Relaxed structures: amorphous SiO2/HfO2 with an oxide layer of 75% Ce and 25% Nb

Each slab has the added oxide between SiO2 below and HfO2 above. Learned potentials melted, quenched and relaxed it. DFT then relaxed only its middle, for up to 12 steps.

A slab (Ce6Hf24Nb2O113Si24), relaxed in r2SCAN:
169
Lattice="10.5 0 0 0 10.5 0 0 0 30" pbc="T T F"
O 8.064 9.692 5.346
O 6.904 7.275 5.587
O 8.141 2.042 5.787
O 1.685 6.778 5.857
O 9.667 7.594 5.862
O 1.143 9.414 5.851
O 4.306 6.373 5.984
Si 8.178 8.204 6.051
O 1.596 1.596 6.165
O 2.412 4.269 6.225
Si 8.206 0.493 6.341
Si 0.683 7.931 6.385
O 10.346 3.455 6.54
Si 2.838 5.842 6.511
Si 5.647 7.048 6.64
Si 0.858 0.258 6.733
Si 1.409 3.101 6.798
O 9.749 0.4 6.855
Si 8.802 3.103 6.864
O 8.108 4.556 7.039
O 6.993 0.261 7.436
O 5.395 8.51 7.369
O 7.948 8.412 7.672
O 6.148 6.028 7.788
O 0.767 7.976 8.015
O 2.857 6.079 8.105
Si 6.639 9.309 8.104
O 8.52 2.298 8.261
O 1.36 10.481 8.256
O 3.962 1.435 8.438
O 1.627 2.932 8.385
Si 7.375 5.182 8.356
Si 0.899 9.18 9.106
Si 2.984 2.389 9.195
O 8.261 6.212 9.186
O 6.852 3.969 9.29
Si 3.036 5.326 9.54
Si 8.279 3.055 9.638
O 3.662 3.852 9.562
O 6.441 9.638 9.69
O 9.999 9.85 9.822
O 9.562 4.048 9.913
O 1.565 5.263 10.256
O 1.72 8.56 10.354
O 4.069 6.221 10.472
O 2.402 1.72 10.601
O 8.51 1.813 10.653
Si 8.332 6.541 10.743
Si 0.094 4.934 10.804
Si 9.442 0.454 10.898
O 7.634 7.932 11.014
O 9.911 6.393 11.081
Si 6.978 9.375 11.203
O 0.215 0.859 11.81
O 7.536 5.535 11.761
O 8.262 10.246 11.787
Si 1.825 1.07 11.925
Si 1.873 8.553 11.96
Si 4.258 6.392 12.056
O 0.224 4.17 12.229
O 2.461 10.054 12.315
O 3.118 7.545 12.435
O 5.898 9.76 12.354
O 3.99 4.992 12.84
O 5.54 7.031 12.822
O 5.639 2.795 12.936
O 0.734 8.059 12.96
O 2.177 1.946 13.223
O 8.802 2.653 13.526
Si 9.823 3.883 13.567
Nb 7.372 6.242 13.562
O 8.121 7.916 13.565
Ce 7.045 1.344 13.681
Si 4.965 4.023 13.748
O 9.046 5.305 13.88
Ce 4.444 9.082 13.998
O 6.222 4.846 14.403
O 4.757 0.647 14.53
Ce 1.113 6.441 14.48
O 0.463 3.931 14.721
Hf 3.146 1.781 14.88
O 4.08 3.514 14.988
O 8.055 10.492 15.059
O 2.859 7.497 15.359
Hf 8.665 8.524 15.402
O 5.866 8.73 15.363
O 2.236 10.426 15.5
O 7.462 6.671 15.681
O 10.277 7.356 15.687
O 6.995 2.339 15.896
O 2.013 2.238 16.524
O 1.749 5.355 16.509
O 10.133 9.76 16.525
O 10.07 1.804 16.739
Ce 7.035 4.375 16.743
Nb 1.055 0.514 16.804
Hf 0.427 3.759 16.8
O 4.94 5.976 16.77
O 9.059 4.537 16.881
Hf 6.157 7.581 17.029
Ce 8.04 0.88 17.219
Hf 3.101 6.671 17.171
O 7.973 8.709 17.291
O 4.383 8.366 17.85
O 7.865 2.636 18.529
O 1.478 7.304 18.532
O 1.303 10.227 18.523
O 6.892 6.546 18.6
Ce 10.014 8.585 18.575
O 0.915 3.544 18.69
O 5.695 3.981 18.757
O 6.441 10.312 18.825
O 9.098 0.053 19.209
O 3.659 5.967 19.324
Hf 4.732 9.427 19.488
Si 4.606 4.703 19.73
O 3.627 0.505 19.781
Hf 7.137 3.348 20.195
O 3.609 3.554 20.222
O 8.606 8.232 20.258
Hf 1.681 3.369 20.419
Hf 2.068 6.953 20.417
O 8.353 4.922 20.459
Hf 7.431 6.63 20.464
Hf 7.581 10.179 20.458
Hf 1.958 10.294 20.493
O 3.289 8.555 20.61
O 6.644 1.517 20.946
O 5.729 5.114 20.915
O 0.763 8.559 20.852
O 6.097 8.647 20.89
O 0.979 1.528 20.961
O 1.072 5.202 20.965
O 2.052 3.322 22.605
O 7.308 3.319 22.614
O 2.056 6.818 22.605
O 7.307 6.812 22.61
O 2.052 10.315 22.605
O 7.301 10.321 22.612
O 4.777 3.318 22.799
O 10.028 3.322 22.81
O 4.78 6.818 22.807
O 10.029 6.822 22.802
O 4.776 10.321 22.807
O 10.022 10.318 22.797
Hf 0.638 1.568 23.085
Hf 5.892 1.57 23.096
Hf 0.643 5.072 23.091
Hf 5.894 5.067 23.093
Hf 0.642 8.572 23.087
Hf 5.89 8.569 23.093
Hf 3.304 3.318 24.189
Hf 8.556 3.319 24.2
Hf 3.304 6.817 24.193
Hf 8.557 6.818 24.195
Hf 3.301 10.318 24.192
Hf 8.556 10.318 24.194
O 2.005 1.568 24.558
O 4.447 1.573 24.617
O 7.258 1.572 24.573
O 9.7 1.564 24.613
O 2.006 5.073 24.568
O 4.449 5.064 24.612
O 7.259 5.068 24.571
O 9.702 5.073 24.618
O 2.009 8.57 24.562
O 4.45 8.568 24.618
O 7.261 8.568 24.564
O 9.703 8.571 24.615
